Relaxed surfaces of GaAl3Ge4As4O24 (P-3)

Miller indices refer to the conventional cell with roughly a = 4.8 Å, c = 16.7 Å. A slab's termination, or an adsorbate's site, needn't be the most stable one. Unless it was free, the lattice is the bulk crystal's, which may come from another functional.

A (0001) slab (6 Al, 8 As, 2 Ga, 8 Ge and 48 O atoms), relaxed in r2SCAN+rVV10:
72
Lattice="4.7345 0 0 0 8.2003 0 0 0 30.803" pbc="T T F"
O 1.703 0.02 8.023
O 3.862 1.429 7.978
O 1.507 2.565 7.988
O 4.056 4.12 7.952
O 1.447 5.616 8.002
O 3.891 6.733 7.988
Al 0.004 8.188 8.617
Ge 0.002 2.808 8.931
As 4.725 5.377 8.895
As 2.358 1.449 8.959
Ge 2.353 6.745 9.019
O 3.25 0.031 9.955
O 0.757 1.26 9.981
O 3.145 2.678 10.039
O 3.215 5.468 10.048
O 0.703 6.941 9.991
O 0.76 4.137 10.058
Al 2.368 4.097 11.072
Al 0.006 0 11.294
O 1.521 2.694 12.225
O 3.979 4.061 12.243
O 1.582 5.544 12.223
O 1.643 8.172 12.248
O 3.949 1.414 12.262
O 3.892 6.82 12.261
As 0.003 2.741 13.24
Ge 0.002 5.458 13.228
Ge 2.365 1.376 13.265
As 2.364 6.826 13.267
O 0.8 1.457 14.269
O 3.229 2.68 14.269
O 0.715 4.071 14.255
O 3.174 5.551 14.265
O 0.852 6.774 14.266
O 3.066 8.168 14.279
Ga 4.729 0 15.407
Ga 2.373 4.1 15.396
O 1.652 0.029 16.548
O 3.873 1.42 16.534
O 1.568 2.643 16.534
O 4.036 4.132 16.524
O 1.515 5.526 16.537
O 3.927 6.75 16.538
Ge 0.003 2.724 17.538
As 0.004 5.474 17.536
As 2.364 1.359 17.563
Ge 2.365 6.843 17.575
O 3.153 2.686 18.541
O 3.21 5.481 18.542
O 3.123 0.039 18.56
O 0.847 1.406 18.578
O 0.724 4.129 18.556
O 0.785 6.757 18.58
Al 2.361 4.1 19.51
Al 4.734 0.003 19.731
O 1.607 8.163 20.745
O 3.957 1.422 20.764
O 1.61 2.84 20.822
O 3.851 4.069 20.848
O 1.664 5.36 20.813
O 3.887 6.833 20.755
As 0.01 2.651 21.844
Ge 0.014 5.556 21.784
Ge 2.366 1.292 21.872
As 2.376 6.924 21.908
Al 2.363 4.113 22.186
O 0.86 1.535 22.815
O 3.239 2.672 22.825
O 0.665 4.08 22.78
O 3.211 5.568 22.815
O 0.92 6.685 22.801
O 3.046 8.18 22.851

A (10-14) slab (12 Al, 16 As, 4 Ga, 16 Ge and 96 O atoms), relaxed in r2SCAN+rVV10:
144
Lattice="4.7345 0 0 0 23.5232 0 0 0 25.1731" pbc="T T F"
O 3.817 8.806 6.946
O 1.445 14.702 7.033
O 3.786 20.604 7.017
O 1.464 2.823 7.063
O 0.906 5.433 7.332
O 3.281 11.326 7.334
O 0.891 17.307 7.342
O 3.272 23.078 7.464
Ge 0.196 3.923 7.797
O 1.67 7.876 7.795
As 2.645 9.794 7.779
O 3.893 13.94 7.767
Ge 0.173 15.787 7.774
O 1.634 19.756 7.829
O 3.926 2.04 7.859
As 2.582 21.568 7.853
O 0.988 10.252 8.064
O 3.218 4.388 8.219
O 3.198 16.255 8.216
O 0.922 22.1 8.154
Al 4.652 0.356 8.342
Al 2.246 6.151 8.264
Ga 4.647 12.199 8.267
Al 2.238 17.995 8.284
Ge 0.124 8.496 8.423
As 2.412 2.683 8.529
As 2.389 14.54 8.497
Ge 0.075 20.336 8.499
O 1.607 1.057 8.939
O 3.972 6.893 8.915
O 1.647 12.876 8.873
O 3.961 18.716 8.945
O 3.298 9.432 9.345
O 0.907 3.494 9.425
O 0.885 15.315 9.397
O 3.219 21.195 9.434
O 3.944 0.098 10.027
O 1.522 5.978 9.961
O 3.906 11.884 10.01
O 1.505 17.798 9.973
O 0.74 8.382 10.249
O 3.136 14.366 10.219
O 3.141 2.552 10.265
O 0.753 20.186 10.303
As 4.72 6.755 10.586
Ge 2.345 12.714 10.621
As 4.706 18.566 10.617
Ge 2.355 0.902 10.653
O 3.941 5.098 10.835
O 1.487 11.04 10.819
O 3.927 16.913 10.828
O 1.516 22.737 10.886
Al 0.006 3.327 11.093
Ga 2.365 9.224 11.099
Al 4.729 15.137 11.074
Al 2.368 20.994 11.13
O 3.227 7.43 11.345
O 0.765 13.368 11.348
O 3.197 19.252 11.35
O 0.782 1.557 11.402
Ge 2.365 5.782 11.604
As 4.726 11.722 11.622
Ge 2.354 17.592 11.611
As 0.002 23.446 11.649
O 1.618 4.081 11.919
O 4.032 10.058 11.871
O 1.62 15.887 11.888
O 4 21.79 11.885
O 0.795 6.585 12.229
O 3.205 0.66 12.326
O 3.191 12.458 12.296
O 0.765 18.355 12.266
O 3.897 14.941 12.847
O 3.91 3.143 12.877
O 1.573 9.017 12.944
O 1.602 20.769 12.908
O 3.069 5.543 13.302
O 0.749 11.521 13.254
O 3.102 17.334 13.288
O 0.747 23.238 13.285
As 2.365 15.678 13.524
As 2.376 3.879 13.551
Ge 0.003 9.819 13.569
Ge 0.013 21.532 13.562
O 1.602 2.233 13.825
O 3.875 8.171 13.828
O 1.585 14.044 13.771
O 3.905 19.872 13.823
Al 4.734 18.13 14.043
Al 2.372 0.464 14.1
Ga 0.002 6.377 14.074
Al 2.361 12.274 14.081
O 3.161 10.503 14.338
O 0.851 16.387 14.287
O 3.174 22.211 14.346
O 0.881 4.561 14.354
Ge 0.012 14.699 14.52
Ge 0.022 2.887 14.552
As 2.382 8.846 14.587
As 2.395 20.559 14.556
O 1.627 7.219 14.924
O 3.961 13.049 14.908
O 1.615 18.939 14.87
O 3.966 1.235 14.954
O 3.158 15.503 15.146
O 3.195 3.717 15.163
O 0.845 9.623 15.212
O 0.862 21.327 15.2
O 1.461 12.107 15.749
O 3.882 17.93 15.739
O 1.482 0.286 15.776
O 3.804 6.169 15.828
O 0.76 14.544 16.234
O 3.141 20.408 16.228
O 0.72 2.725 16.3
O 3.13 8.708 16.258
As 4.69 12.918 16.645
As 4.713 1.061 16.676
Ge 2.243 7.105 16.75
Ge 2.292 18.789 16.674
Al 2.45 15.245 16.831
Ga 2.455 3.403 16.906
Al 0.121 9.45 16.909
Al 0.129 21.129 16.89
O 3.884 11.213 16.954
O 1.446 17.024 17.019
O 3.904 22.869 16.957
O 1.379 5.349 17.109
O 3.176 13.561 17.314
As 4.519 17.557 17.32
O 0.733 19.368 17.344
O 3.208 1.661 17.406
As 4.457 5.807 17.394
O 0.697 7.725 17.378
Ge 2.171 11.678 17.376
Ge 2.194 23.337 17.399
O 3.83 16.046 17.709
O 3.82 4.276 17.839
O 1.461 10.168 17.841
O 1.476 21.818 17.831
O 0.923 0.899 18.14
O 0.904 12.778 18.11
O 3.285 6.795 18.227
O 3.315 18.52 18.156

A (01-14) slab (12 Al, 16 As, 4 Ga, 16 Ge and 96 O atoms), relaxed in r2SCAN+rVV10:
144
Lattice="4.7345 0 0 0 23.5232 0 0 0 25.127" pbc="T T F"
O 0.893 3.346 6.968
O 3.32 9.202 7.007
O 0.907 15.071 7.034
O 3.315 20.836 6.97
O 1.422 0.666 7.199
O 1.45 12.458 7.342
O 3.861 6.731 7.418
O 3.855 18.37 7.415
Ge 2.085 2.196 7.71
O 0.757 21.622 7.727
O 3.178 4.272 7.782
As 4.541 8.238 7.826
O 0.74 10.008 7.824
Ge 2.163 13.976 7.785
O 3.182 15.89 7.822
As 4.544 19.886 7.79
O 3.803 1.863 8.098
O 1.465 7.679 8.142
O 1.465 19.321 8.135
O 3.879 13.533 8.202
Ga 0.078 23.454 8.203
Al 2.47 5.914 8.284
Al 0.111 11.773 8.288
Al 2.462 17.578 8.297
As 4.646 3.568 8.419
Ge 2.306 9.428 8.497
As 4.689 15.248 8.496
Ge 2.309 21.081 8.462
O 0.781 5.163 8.866
O 3.138 11.057 8.946
O 0.768 16.863 8.897
O 3.083 22.756 8.868
O 1.391 2.663 9.311
O 3.893 8.58 9.416
O 1.461 14.43 9.403
O 3.894 20.275 9.377
O 0.871 0.172 9.949
O 3.163 6.147 9.977
O 0.854 11.956 9.976
O 3.167 17.843 9.981
O 3.981 3.675 10.176
O 3.963 15.385 10.231
O 1.607 21.285 10.248
O 1.62 9.575 10.299
Ge 0.019 5.333 10.576
As 2.392 11.194 10.62
Ge 0.018 17.038 10.61
As 2.386 22.905 10.575
O 3.19 1.018 10.755
O 3.17 12.844 10.832
O 0.857 18.726 10.837
O 0.859 7.023 10.853
Ga 2.36 2.867 11.027
Al 0.003 8.76 11.115
Al 2.365 14.62 11.067
Al 4.734 20.468 11.084
O 3.903 22.216 11.288
O 1.567 4.686 11.357
O 3.902 10.505 11.353
O 1.592 16.385 11.358
Ge 0.005 0.361 11.582
As 2.375 6.305 11.606
Ge 0.009 12.163 11.614
As 2.372 18.02 11.602
O 3.104 19.679 11.832
O 0.7 2.072 11.871
O 3.121 7.962 11.87
O 0.742 13.866 11.892
O 3.891 5.534 12.246
O 1.6 23.122 12.228
O 1.599 11.399 12.27
O 3.903 17.287 12.28
O 3.198 14.812 12.848
O 3.211 3.042 12.881
O 0.768 8.977 12.899
O 0.769 20.7 12.857
O 1.625 18.233 13.235
O 3.981 0.614 13.257
O 1.667 6.504 13.256
O 3.997 12.42 13.295
As 4.726 2.271 13.521
Ge 2.362 8.215 13.545
As 4.73 14.079 13.525
Ge 2.358 19.936 13.513
O 0.8 3.89 13.77
O 3.199 9.884 13.839
O 0.776 15.714 13.769
O 3.2 21.595 13.774
Al 2.368 11.631 14.043
Al 2.364 23.339 14.012
Ga 0.007 5.709 14.1
Al 0.002 17.48 14.06
O 1.508 1.553 14.274
O 1.51 13.373 14.29
O 3.932 19.255 14.295
O 3.911 7.558 14.372
Ge 2.35 15.062 14.517
As 4.71 20.905 14.507
Ge 2.349 3.243 14.551
As 4.716 9.194 14.552
O 0.747 22.524 14.828
O 0.76 10.815 14.879
O 3.139 16.714 14.896
O 3.121 4.901 14.951
O 3.935 14.257 15.146
O 3.939 2.429 15.15
O 1.496 8.404 15.178
O 1.513 20.143 15.151
O 0.906 17.669 15.724
O 3.209 23.519 15.712
O 0.976 5.913 15.816
O 3.207 11.825 15.75
O 1.6 15.236 16.23
O 3.964 21.042 16.181
O 1.586 3.413 16.261
O 4.018 9.343 16.259
As 2.412 16.851 16.632
Ge 0.062 22.671 16.63
As 2.456 5.008 16.708
Ge 0.058 11.018 16.665
Al 4.631 2.662 16.843
Al 4.64 14.521 16.831
Al 2.256 20.326 16.839
Ga 2.289 8.645 16.924
O 3.223 18.566 16.926
O 0.902 0.897 16.985
O 3.299 6.713 17.029
O 0.902 12.779 16.992
As 2.561 0.338 17.301
O 3.924 4.304 17.345
As 2.558 12.213 17.337
O 3.92 16.209 17.305
Ge 0.204 18.124 17.342
O 1.627 22.091 17.303
Ge 0.282 6.38 17.417
O 1.61 10.477 17.4
O 3.241 1.845 17.709
O 3.246 13.729 17.712
O 0.917 19.641 17.785
O 0.945 7.91 17.928
O 1.46 17.028 18.093
O 3.781 22.897 18.12
O 1.475 5.23 18.159
O 3.786 11.263 18.157

A (0001) slab (12 Al, 16 As, 4 Ga, 16 Ge and 96 O atoms), relaxed in r2SCAN+rVV10 with the first 74 atoms held:
144
Lattice="4.7345 0 0 0 8.2003 0 0 0 47.6661" pbc="T T F"
Ga 0 0 15.402
Ga 2.367 4.1 15.402
O 1.665 0.03 16.533
O 3.876 1.426 16.533
O 1.561 2.643 16.533
O 4.032 4.13 16.533
O 1.509 5.527 16.533
O 3.928 6.744 16.533
As 2.367 1.367 17.547
As 0 5.467 17.547
Ge 0 2.733 17.556
Ge 2.367 6.834 17.556
O 3.12 0.035 18.553
O 0.838 1.381 18.553
O 3.144 2.684 18.553
O 0.752 4.135 18.553
O 3.205 5.481 18.553
O 0.777 6.784 18.553
Al 0 0 19.645
Al 2.367 4.1 19.645
O 3.951 1.424 20.732
O 1.526 2.71 20.732
O 3.992 4.067 20.732
O 1.584 5.524 20.732
O 3.893 6.81 20.732
O 1.625 8.167 20.732
Ge 2.367 1.367 21.738
As 0 2.733 21.739
Ge 0 5.467 21.738
As 2.367 6.834 21.739
O 0.783 1.423 22.745
O 3.208 2.711 22.745
O 0.744 4.067 22.745
O 3.15 5.523 22.745
O 0.841 6.811 22.745
O 3.111 8.167 22.745
Al 0 0 23.833
Al 2.367 4.1 23.833
O 1.623 0.033 24.921
O 3.894 1.389 24.921
O 1.584 2.678 24.921
O 3.991 4.134 24.921
O 1.527 5.489 24.921
O 3.952 6.778 24.921
As 2.367 1.367 25.927
Ge 0 2.733 25.928
As 0 5.467 25.927
Ge 2.367 6.834 25.928
O 3.11 0.034 26.934
O 0.841 1.39 26.934
O 3.151 2.676 26.934
O 0.743 4.134 26.934
O 3.209 5.49 26.934
O 0.783 6.777 26.934
Al 0 0 28.021
Al 2.367 4.1 28.021
O 3.958 1.416 29.113
O 1.529 2.719 29.113
O 3.982 4.065 29.113
O 1.59 5.516 29.113
O 3.897 6.819 29.113
O 1.615 8.165 29.113
Ge 2.367 1.367 30.11
As 0 2.733 30.119
Ge 0 5.467 30.11
As 2.367 6.834 30.119
O 0.806 1.457 31.133
O 3.226 2.674 31.133
O 0.703 4.07 31.133
O 3.173 5.557 31.133
O 0.859 6.774 31.133
O 3.07 8.17 31.133
Ga 0 0 32.265
Ga 2.367 4.1 32.265
O 1.703 0.02 8.022
O 3.862 1.428 7.977
O 1.507 2.565 7.986
O 4.055 4.119 7.951
O 1.446 5.616 8.001
O 3.89 6.732 7.987
Al 0.004 8.187 8.617
Ge 0.002 2.807 8.93
As 4.724 5.375 8.893
As 2.358 1.449 8.957
Ge 2.353 6.744 9.019
O 3.251 0.031 9.954
O 0.758 1.261 9.98
O 3.144 2.677 10.038
O 3.214 5.467 10.046
O 0.703 6.942 9.99
O 0.76 4.137 10.057
Al 2.367 4.097 11.073
Al 0.006 0 11.292
O 1.521 2.695 12.224
O 3.979 4.061 12.242
O 1.582 5.543 12.222
O 1.644 8.172 12.247
O 3.949 1.415 12.261
O 3.892 6.818 12.26
As 0.003 2.742 13.24
Ge 0.002 5.457 13.229
Ge 2.365 1.377 13.263
As 2.365 6.825 13.265
O 0.8 1.458 14.268
O 3.228 2.681 14.269
O 0.713 4.071 14.257
O 3.173 5.549 14.265
O 0.853 6.775 14.264
O 3.07 8.168 14.276
O 1.654 0.029 33.409
O 3.874 1.419 33.397
O 1.567 2.643 33.398
O 4.032 4.132 33.39
O 1.514 5.526 33.402
O 3.928 6.751 33.401
As 2.365 1.358 34.426
Ge 0.002 2.723 34.403
As 0.002 5.475 34.401
Ge 2.365 6.843 34.437
O 3.122 0.039 35.424
O 0.847 1.405 35.442
O 3.152 2.685 35.405
O 0.723 4.129 35.419
O 3.21 5.483 35.406
O 0.785 6.758 35.444
Al 2.361 4.1 36.374
Al 0 0.004 36.594
O 3.957 1.423 37.628
O 3.887 6.834 37.62
O 1.607 8.164 37.61
O 1.61 2.839 37.686
O 3.851 4.069 37.712
O 1.664 5.359 37.676
Ge 0.015 5.556 38.647
Ge 2.365 1.293 38.736
As 0.009 2.651 38.709
As 2.377 6.925 38.773
Al 2.363 4.114 39.049
O 0.665 4.08 39.644
O 0.86 1.536 39.68
O 3.239 2.672 39.689
O 3.211 5.569 39.679
O 0.921 6.685 39.665
O 3.046 8.181 39.715

A (01-14) slab (18 Al, 24 As, 6 Ga, 24 Ge and 144 O atoms), relaxed in r2SCAN+rVV10 with the first 72 atoms held:
216
Lattice="4.7345 0 0 0 23.5232 0 0 0 31.0056" pbc="T T F"
O 3.208 14.809 12.849
O 3.226 3.042 12.906
O 0.777 8.964 12.851
O 0.783 20.695 12.891
O 1.665 6.508 13.222
O 3.982 0.624 13.317
O 3.992 12.42 13.28
O 1.623 18.236 13.25
Ge 2.367 8.215 13.511
As 0 14.072 13.534
As 0 2.273 13.57
Ge 2.367 19.933 13.552
O 0.806 3.89 13.778
O 3.205 9.873 13.785
O 0.783 15.707 13.772
O 3.209 21.592 13.813
Ga 0 5.717 14.033
Al 2.367 11.618 14.014
Al 0 17.479 14.033
Al 2.367 23.34 14.052
O 1.529 1.562 14.281
O 3.928 7.544 14.288
O 1.526 13.366 14.253
O 3.952 19.251 14.294
As 0 9.161 14.496
Ge 2.367 15.024 14.514
As 0 20.886 14.532
Ge 2.367 3.22 14.555
O 0.752 10.811 14.75
O 3.07 4.927 14.844
O 3.111 16.722 14.816
O 0.743 22.538 14.786
O 3.958 2.471 15.216
O 1.509 8.393 15.161
O 3.951 14.263 15.175
O 1.527 20.149 15.218
O 3.151 0.03 15.831
O 0.859 5.9 15.845
O 3.144 11.823 15.79
O 0.841 17.667 15.788
O 4.032 9.366 16.162
O 1.625 15.279 16.22
O 3.991 21.095 16.19
O 1.615 3.482 16.256
As 2.367 5.132 16.509
Ge 0 11.073 16.45
As 2.367 16.93 16.473
Ge 0 22.792 16.492
O 3.173 6.749 16.717
O 0.838 12.731 16.724
O 3.15 18.566 16.711
O 0.841 0.927 16.753
Al 0 2.675 16.992
Ga 2.367 8.576 16.972
Al 0 14.477 16.953
Al 2.367 20.338 16.972
O 3.897 4.421 17.221
O 1.561 10.403 17.228
O 3.893 16.225 17.192
O 1.584 22.11 17.233
As 2.367 12.02 17.436
As 2.367 0.222 17.472
Ge 0 6.079 17.495
Ge 0 17.883 17.453
O 3.11 1.873 17.725
O 3.12 13.67 17.689
O 0.703 7.786 17.783
O 0.744 19.581 17.755
O 3.876 11.252 18.1
O 1.584 17.122 18.114
O 1.59 5.329 18.155
O 3.894 23.008 18.157
O 0.894 3.322 6.967
O 3.316 9.193 6.973
O 0.91 15.09 7.032
O 3.32 20.854 6.999
O 1.438 0.654 7.224
O 1.447 12.473 7.321
O 3.85 6.717 7.39
O 3.863 18.387 7.428
Ge 2.099 2.19 7.72
O 3.18 4.24 7.77
As 4.532 8.226 7.794
O 0.736 10.014 7.791
Ge 2.162 13.986 7.778
O 3.185 15.909 7.823
As 4.55 19.901 7.814
O 0.762 21.63 7.76
O 3.815 1.842 8.118
O 1.456 7.674 8.104
O 3.878 13.546 8.188
O 1.471 19.331 8.157
Ga 0.085 23.463 8.235
Al 2.469 5.895 8.257
Al 0.111 11.778 8.264
Al 2.467 17.592 8.304
As 4.652 3.546 8.418
Ge 2.298 9.432 8.461
As 4.689 15.26 8.493
Ge 2.315 21.089 8.493
O 0.78 5.151 8.843
O 3.137 11.06 8.913
O 0.772 16.874 8.902
O 3.089 22.76 8.908
O 1.401 2.657 9.32
O 3.888 8.576 9.381
O 1.462 14.44 9.398
O 3.9 20.281 9.404
O 3.161 6.134 9.944
O 0.855 11.964 9.95
O 0.873 0.174 9.985
O 3.17 17.854 9.99
O 3.984 3.665 10.171
O 3.963 15.393 10.229
O 1.618 9.576 10.262
O 1.611 21.287 10.281
Ge 0.019 5.324 10.551
As 2.392 11.197 10.589
Ge 0.022 17.042 10.611
As 2.388 22.908 10.61
O 3.194 1.019 10.796
O 0.857 7.015 10.817
O 3.172 12.848 10.812
O 0.86 18.733 10.854
Ga 2.36 2.859 11.046
Al 0.003 8.761 11.076
Al 2.365 14.62 11.066
Al 0.004 20.473 11.111
O 1.567 4.682 11.343
O 3.904 10.508 11.317
O 3.907 22.219 11.329
O 1.595 16.393 11.364
Ge 0.009 0.364 11.624
As 2.373 6.305 11.57
Ge 0.011 12.169 11.593
As 2.375 18.029 11.61
O 3.117 7.956 11.826
O 0.698 2.07 11.905
O 0.74 13.869 11.886
O 3.107 19.683 11.86
O 3.889 5.528 12.212
O 1.601 11.398 12.234
O 3.907 17.289 12.279
O 1.606 23.122 12.262
O 0.762 14.694 18.743
O 3.194 20.528 18.726
O 0.767 2.896 18.771
O 3.213 8.766 18.794
O 1.628 0.425 19.12
O 1.669 12.223 19.1
O 3.995 18.134 19.146
O 3.985 6.338 19.18
Ge 2.357 2.124 19.413
As 4.728 7.988 19.436
Ge 2.359 13.929 19.381
As 4.727 19.788 19.395
O 0.772 21.424 19.642
O 3.197 3.786 19.688
O 0.8 9.611 19.662
O 3.194 15.597 19.677
Al 2.365 5.532 19.929
Al 2.363 17.344 19.895
Al 0.002 23.196 19.939
Ga 0.007 11.434 19.96
O 3.93 1.445 20.194
O 1.51 7.278 20.189
O 3.907 13.274 20.209
O 1.507 19.083 20.151
As 4.709 3.096 20.416
As 4.714 14.909 20.395
Ge 2.345 20.775 20.395
Ge 2.348 8.969 20.455
O 0.749 4.717 20.744
O 0.757 16.53 20.725
O 3.118 10.629 20.835
O 3.138 22.424 20.776
O 1.494 14.12 21.02
O 3.932 19.963 21.015
O 1.512 2.33 21.056
O 3.94 8.16 21.061
O 3.214 5.718 21.625
O 3.201 17.535 21.602
O 0.905 23.377 21.608
O 0.967 11.636 21.686
O 3.964 3.233 22.093
O 4.013 15.057 22.098
O 1.596 20.942 22.103
O 1.587 9.143 22.162
Ge 0.069 4.861 22.544
Ge 0.052 16.727 22.512
As 2.412 22.557 22.513
As 2.45 10.747 22.587
Al 2.256 2.516 22.742
Al 4.633 8.399 22.749
Al 4.635 20.225 22.702
O 3.224 0.747 22.818
Ga 2.282 14.354 22.77
O 0.896 18.486 22.849
O 0.911 6.619 22.901
O 3.287 12.451 22.888
Ge 0.206 0.307 23.228
O 1.632 4.279 23.214
As 2.57 6.067 23.212
O 3.922 10.053 23.235
O 1.605 16.187 23.246
As 2.552 17.916 23.192
O 3.917 21.908 23.182
Ge 0.268 12.104 23.286
O 3.252 7.576 23.616
O 3.239 19.429 23.578
O 0.92 1.821 23.684
O 0.929 13.639 23.781
O 3.785 5.101 24.032
O 1.473 10.972 24.038
O 3.782 16.963 24.007
O 1.457 22.727 23.974

A (10-14) slab (18 Al, 24 As, 6 Ga, 24 Ge and 144 O atoms), relaxed in r2SCAN+rVV10 with the first 72 atoms held:
216
Lattice="4.7345 0 0 0 23.5232 0 0 0 31.0516" pbc="T T F"
O 3.897 3.149 12.849
O 3.893 14.94 12.89
O 1.584 20.78 12.895
O 1.561 9.026 12.95
O 3.07 5.539 13.289
O 0.752 11.514 13.289
O 3.111 17.329 13.321
O 0.743 23.238 13.255
As 2.367 3.88 13.54
Ge 0 9.821 13.599
As 2.367 15.679 13.576
Ge 0 21.54 13.557
O 1.59 2.24 13.783
O 3.876 8.177 13.823
O 1.584 14.044 13.812
O 3.894 19.882 13.819
Al 2.367 0.471 14.037
Ga 0 6.371 14.056
Al 2.367 12.272 14.075
Al 0 18.133 14.056
O 0.859 4.565 14.29
O 3.144 10.502 14.329
O 0.841 16.384 14.293
O 3.151 22.222 14.3
Ge 0 2.921 14.514
As 2.367 20.587 14.537
As 2.367 8.862 14.573
Ge 0 14.725 14.555
O 3.982 1.229 14.823
O 1.665 7.204 14.824
O 1.623 18.936 14.791
O 3.992 13.027 14.857
O 3.173 3.717 15.162
O 3.15 15.486 15.217
O 0.841 21.325 15.222
O 0.838 9.593 15.264
O 1.529 0.29 15.788
O 1.526 12.082 15.83
O 3.952 17.921 15.835
O 3.928 6.167 15.89
O 0.703 2.68 16.228
O 3.12 8.655 16.229
O 3.11 20.38 16.194
O 0.744 14.471 16.261
As 0 1.021 16.479
Ge 2.367 6.963 16.538
As 0 12.82 16.515
Ge 2.367 18.682 16.496
O 3.958 22.905 16.722
O 1.509 5.319 16.762
O 3.951 11.185 16.752
O 1.527 17.023 16.758
Ga 2.367 3.513 16.995
Al 0 9.413 17.015
Al 2.367 15.274 16.995
Al 0 21.135 16.976
O 3.226 1.707 17.229
O 3.208 13.525 17.233
O 0.783 19.363 17.239
O 0.777 7.643 17.269
Ge 2.367 0.062 17.453
As 0 6.004 17.512
Ge 2.367 11.867 17.494
As 0 17.728 17.476
O 3.991 16.078 17.73
O 4.032 4.345 17.763
O 1.625 10.169 17.796
O 1.615 21.893 17.762
O 0.806 0.858 18.101
O 3.205 6.735 18.203
O 0.783 12.627 18.156
O 3.209 18.467 18.161
O 3.818 8.822 6.949
O 1.456 2.848 7.035
O 3.783 20.579 7.015
O 1.448 14.689 7.058
O 0.917 5.465 7.317
O 3.267 11.332 7.348
O 0.889 17.29 7.36
O 3.265 23.058 7.44
O 3.915 2.031 7.826
Ge 0.204 3.955 7.777
O 1.67 7.913 7.792
As 2.632 9.797 7.783
O 3.897 13.934 7.793
Ge 0.173 15.772 7.798
O 1.63 19.739 7.833
As 2.577 21.549 7.841
O 0.977 10.274 8.084
O 0.917 22.085 8.141
O 3.224 4.397 8.189
O 3.198 16.246 8.241
Al 4.639 0.352 8.311
Al 2.254 6.174 8.253
Ga 4.649 12.187 8.284
Al 2.236 17.982 8.3
Ge 0.117 8.519 8.43
As 2.412 2.684 8.495
As 2.392 14.537 8.523
Ge 0.071 20.322 8.5
O 1.597 1.06 8.902
O 3.971 6.908 8.905
O 1.65 12.875 8.901
O 3.958 18.703 8.957
O 0.905 3.503 9.399
O 3.291 9.442 9.351
O 0.887 15.308 9.424
O 3.216 21.183 9.425
O 1.522 5.992 9.943
O 3.934 0.093 9.994
O 3.911 11.884 10.031
O 1.505 17.786 9.991
O 3.136 2.552 10.231
O 0.736 8.393 10.249
O 3.14 14.364 10.247
O 0.75 20.178 10.304
Ge 2.345 0.902 10.615
As 4.719 6.762 10.578
Ge 2.349 12.716 10.641
As 4.706 18.558 10.628
O 3.939 5.106 10.815
O 1.491 11.041 10.846
O 3.927 16.905 10.853
O 1.506 22.735 10.857
Al 0.004 3.329 11.069
Ga 2.367 9.228 11.105
Al 4.733 15.137 11.106
Al 2.362 20.99 11.119
O 3.223 7.433 11.339
O 0.773 1.555 11.367
O 0.769 13.364 11.381
O 3.193 19.245 11.359
Ge 2.362 5.78 11.588
As 4.729 11.72 11.642
Ge 2.354 17.583 11.634
As 4.727 23.441 11.614
O 1.62 4.085 11.892
O 4.037 10.062 11.89
O 1.628 15.881 11.924
O 3.993 21.79 11.868
O 0.794 6.591 12.211
O 3.195 0.661 12.282
O 3.193 12.458 12.314
O 0.764 18.352 12.276
O 3.909 20.949 18.738
O 1.574 3.293 18.84
O 3.907 9.223 18.769
O 1.604 15.055 18.776
O 0.739 17.526 19.128
O 0.747 5.799 19.16
O 3.109 11.617 19.184
O 3.065 23.345 19.161
As 2.375 9.966 19.437
Ge 0.014 15.824 19.418
As 2.372 21.687 19.409
Ge 0.005 4.104 19.464
O 3.878 2.45 19.712
O 1.595 8.329 19.685
O 3.908 14.162 19.693
O 1.599 20.043 19.67
Ga 0 0.655 19.947
Al 0.005 12.417 19.932
Al 2.368 18.27 19.945
Al 2.363 6.554 19.983
O 3.162 4.778 20.237
O 0.861 10.672 20.195
O 3.175 16.502 20.198
O 0.876 22.366 20.206
Ge 0.022 8.982 20.437
As 2.396 14.849 20.423
Ge 0.019 20.692 20.411
As 2.383 3.121 20.474
O 1.617 13.229 20.748
O 1.632 1.491 20.803
O 3.966 7.332 20.821
O 3.961 19.043 20.804
O 3.19 21.523 21.021
O 0.845 3.892 21.109
O 3.168 9.791 21.057
O 0.863 15.621 21.061
O 3.886 12.224 21.626
O 1.48 18.099 21.628
O 3.81 0.442 21.7
O 1.463 6.381 21.653
O 3.13 2.976 22.147
O 3.143 14.704 22.095
O 0.771 8.824 22.15
O 0.718 20.532 22.151
As 4.71 18.87 22.529
Ge 2.25 1.364 22.621
As 4.689 7.2 22.557
Ge 2.296 13.085 22.552
Al 2.462 9.532 22.74
Al 0.113 3.71 22.798
Al 0.132 15.425 22.751
O 3.904 17.161 22.811
Ga 2.452 21.22 22.768
O 3.878 5.487 22.862
O 1.45 11.322 22.911
O 1.391 23.133 22.967
O 3.186 7.853 23.226
As 4.525 11.858 23.21
O 0.737 13.668 23.219
As 4.47 0.087 23.268
O 0.697 1.97 23.259
Ge 2.163 5.929 23.274
Ge 2.194 17.635 23.253
O 3.205 19.473 23.259
O 3.837 10.349 23.612
O 1.451 4.419 23.734
O 1.478 16.117 23.692
O 3.834 22.075 23.704
O 0.911 7.036 24.017
O 3.319 12.828 24.037
O 0.919 18.718 23.994
O 3.283 1.062 24.103
